Relaxed structures: Pt(111) on YF3(010) (β-YF3 structure)

The metal film is strained to fit the substrate, and the learned potential PET-MAD placed it. DFT then relaxed the substrate's upper half and the film's two nearest planes, with the rest of the film rigid.

The substrate's slab alone (96 F and 32 Y atoms), relaxed in r2SCAN+rVV10:
128
Lattice="-8.6937 0 0 -4.3468 -12.7287 0 0 0 32.8669" pbc="T T F"
F -9.301 -11.717 5.5
F -4.954 -11.717 5.5
F -10.264 -8.535 5.5
F -5.917 -8.535 5.5
F -9.301 -5.353 5.5
F -4.954 -5.353 5.5
F -5.917 -2.171 5.5
F -1.57 -2.171 5.5
F -11.323 -12.593 6.714
F -6.976 -12.593 6.714
F -8.242 -9.41 6.714
F -3.895 -9.41 6.714
F -6.976 -6.228 6.714
F -2.629 -6.228 6.714
F -8.242 -3.046 6.714
F -3.895 -3.046 6.714
Y -10.521 -10.348 6.757
Y -6.174 -10.348 6.757
Y -9.043 -7.166 6.757
Y -4.697 -7.166 6.757
Y -6.174 -3.984 6.757
Y -1.827 -3.984 6.757
Y -4.697 -0.802 6.757
Y -0.35 -0.802 6.757
F -9.253 -11.675 8.074
F -4.906 -11.675 8.074
F -10.311 -8.493 8.074
F -5.964 -8.493 8.074
F -9.253 -5.311 8.074
F -4.906 -5.311 8.074
F -5.964 -2.129 8.074
F -1.617 -2.129 8.074
F -11.397 -10.59 8.891
F -7.05 -10.59 8.891
F -8.167 -7.408 8.892
F -3.82 -7.408 8.892
F -7.05 -4.226 8.891
F -2.703 -4.226 8.891
F -8.167 -1.043 8.892
F -3.82 -1.043 8.892
Y -8.412 -11.898 10.19
Y -4.065 -11.898 10.19
F -9.072 -9.686 10.198
F -4.725 -9.686 10.198
Y -11.15 -8.716 10.191
Y -6.803 -8.716 10.191
F -10.491 -6.504 10.197
F -6.144 -6.504 10.197
Y -8.412 -5.533 10.19
Y -4.065 -5.533 10.19
F -9.072 -3.322 10.198
F -4.725 -3.322 10.198
Y -6.803 -2.351 10.191
Y -2.457 -2.351 10.191
F -6.144 -0.14 10.197
F -1.797 -0.14 10.197
F -11.381 -10.603 11.468
F -7.034 -10.603 11.468
F -8.18 -7.421 11.468
F -3.833 -7.421 11.468
F -7.034 -4.239 11.468
F -2.687 -4.239 11.468
F -8.18 -1.056 11.468
F -3.833 -1.056 11.468
F -9.207 -11.672 12.332
F -4.861 -11.672 12.332
F -10.353 -8.49 12.332
F -6.007 -8.49 12.332
F -9.207 -5.308 12.332
F -4.861 -5.308 12.332
F -6.007 -2.126 12.332
F -1.66 -2.126 12.332
F -11.245 -12.591 13.6
F -6.898 -12.591 13.6
Y -10.586 -10.38 13.607
Y -6.239 -10.38 13.607
F -8.317 -9.409 13.6
F -3.971 -9.409 13.6
Y -8.977 -7.198 13.607
Y -4.63 -7.198 13.607
F -6.898 -6.227 13.6
F -2.551 -6.227 13.6
Y -6.239 -4.016 13.607
Y -1.892 -4.016 13.607
F -8.317 -3.045 13.6
F -3.971 -3.045 13.6
Y -8.977 -0.833 13.607
Y -4.63 -0.833 13.607
F -9.223 -11.689 14.906
F -4.876 -11.689 14.906
F -10.34 -8.507 14.906
F -5.994 -8.507 14.906
F -9.223 -5.325 14.906
F -4.876 -5.325 14.906
F -5.994 -2.143 14.906
F -1.647 -2.143 14.906
F -11.426 -10.605 15.72
F -7.08 -10.605 15.72
F -8.138 -7.423 15.72
F -3.791 -7.423 15.72
F -7.08 -4.241 15.72
F -2.733 -4.241 15.72
F -8.138 -1.059 15.72
F -3.791 -1.059 15.72
Y -12.694 -11.933 17.037
Y -8.347 -11.933 17.037
Y -11.218 -8.751 17.036
Y -6.871 -8.751 17.036
Y -8.347 -5.569 17.037
Y -4 -5.569 17.037
Y -6.871 -2.387 17.036
Y -2.524 -2.387 17.036
F -9.149 -9.689 17.08
F -4.803 -9.689 17.08
F -10.415 -6.506 17.08
F -6.068 -6.506 17.08
F -9.149 -3.324 17.08
F -4.803 -3.324 17.08
F -6.068 -0.142 17.08
F -1.721 -0.142 17.08
F -11.474 -10.564 18.293
F -7.128 -10.564 18.293
F -8.09 -7.382 18.293
F -3.743 -7.382 18.293
F -7.128 -4.2 18.293
F -2.781 -4.2 18.293
F -8.09 -1.018 18.293
F -3.743 -1.018 18.293

The strained film alone (60 Pt atoms), relaxed in r2SCAN+rVV10:
60
Lattice="-8.6937 0 0 -4.3468 -12.7287 0 0 0 32.8669" pbc="T T F"
Pt -12.025 -10.842 20.873
Pt -9.128 -10.842 20.873
Pt -6.23 -10.842 20.873
Pt -10.576 -8.296 20.873
Pt -7.679 -8.296 20.873
Pt -4.781 -8.296 20.873
Pt -9.128 -5.751 20.873
Pt -6.23 -5.751 20.873
Pt -3.332 -5.751 20.873
Pt -7.679 -3.205 20.873
Pt -4.781 -3.205 20.873
Pt -1.883 -3.205 20.873
Pt -6.23 -0.659 20.873
Pt -3.332 -0.659 20.873
Pt -0.434 -0.659 20.873
Pt -10.573 -11.719 23
Pt -7.675 -11.719 23
Pt -4.778 -11.719 23
Pt -9.124 -9.173 23
Pt -6.227 -9.173 23
Pt -3.329 -9.173 23
Pt -10.573 -6.627 23
Pt -7.676 -6.627 23
Pt -4.778 -6.627 23
Pt -9.124 -4.081 23
Pt -6.227 -4.081 23
Pt -3.329 -4.081 23
Pt -7.676 -1.536 23
Pt -4.778 -1.536 23
Pt -1.88 -1.536 23
Pt -12.023 -12.588 25.067
Pt -9.125 -12.588 25.067
Pt -6.227 -12.588 25.067
Pt -10.574 -10.042 25.067
Pt -7.676 -10.042 25.067
Pt -4.778 -10.042 25.067
Pt -9.125 -7.496 25.067
Pt -6.227 -7.496 25.067
Pt -3.329 -7.496 25.067
Pt -7.676 -4.95 25.067
Pt -4.778 -4.95 25.067
Pt -1.88 -4.95 25.067
Pt -9.125 -2.405 25.067
Pt -6.227 -2.405 25.067
Pt -3.329 -2.405 25.067
Pt -12.023 -10.891 27.333
Pt -9.125 -10.891 27.333
Pt -6.227 -10.891 27.333
Pt -10.574 -8.345 27.333
Pt -7.676 -8.345 27.333
Pt -4.778 -8.345 27.333
Pt -9.125 -5.799 27.333
Pt -6.227 -5.799 27.333
Pt -3.329 -5.799 27.333
Pt -7.676 -3.253 27.333
Pt -4.778 -3.253 27.333
Pt -1.88 -3.253 27.333
Pt -6.227 -0.708 27.333
Pt -3.329 -0.708 27.333
Pt -0.431 -0.708 27.333
